Relaxed structures from a DFT study of gaseous AlMe3; name: trimethylaluminium (TMA)

They can include metastable forms and fragments. An ion may have rearranged or come apart. Learned potentials proposed many of the starting structures.

The neutral form of AlMe3 (1 Al, 3 C and 9 H atoms, singlet), relaxed in ωB97X-D3(BJ):
13
pbc="F F F"
Al -0.027 0.003 0.014
C -1.924 -0.462 -0.075
H -2.099 -1.456 0.376
H -2.264 -0.543 -1.123
H -2.583 0.256 0.439
C 0.606 1.548 1.032
H -0.124 1.922 1.768
H 0.829 2.385 0.344
H 1.549 1.331 1.563
C 1.29 -1.082 -0.944
H 1.951 -1.607 -0.23
H 0.842 -1.845 -1.6
H 1.953 -0.451 -1.563

The cation of AlMe3 (1 Al, 3 C and 9 H atoms, charge +1, doublet), relaxed in ωB97X-D3(BJ):
13
pbc="F F F"
Al -0.239 0.272 -0.175
C -1.167 1.091 1.288
H -1.727 1.967 0.921
H -0.472 1.424 2.075
H -1.884 0.387 1.742
C 0.157 0.104 -2.042
H 1.241 0.153 -2.234
H -0.333 0.924 -2.594
H -0.216 -0.854 -2.44
C 1.083 -1.296 0.812
H 0.467 -1.54 1.686
H 1.927 -0.606 0.961
H 1.163 -2.028 -0.001

The anion of AlMe3 (1 Al, 3 C and 9 H atoms, charge -1, doublet), relaxed in ωB97X-D3(BJ):
13
pbc="F F F"
Al -0.009 -0.408 0.557
C -1.873 -0.316 -0.198
H -2.253 -1.306 -0.512
H -1.875 0.337 -1.096
H -2.602 0.106 0.517
C 0.613 1.423 1.117
H -0.054 1.888 1.865
H 0.633 2.092 0.231
H 1.633 1.413 1.544
C 1.258 -1.198 -0.793
H 2.293 -1.271 -0.413
H 0.954 -2.209 -1.121
H 1.283 -0.552 -1.696
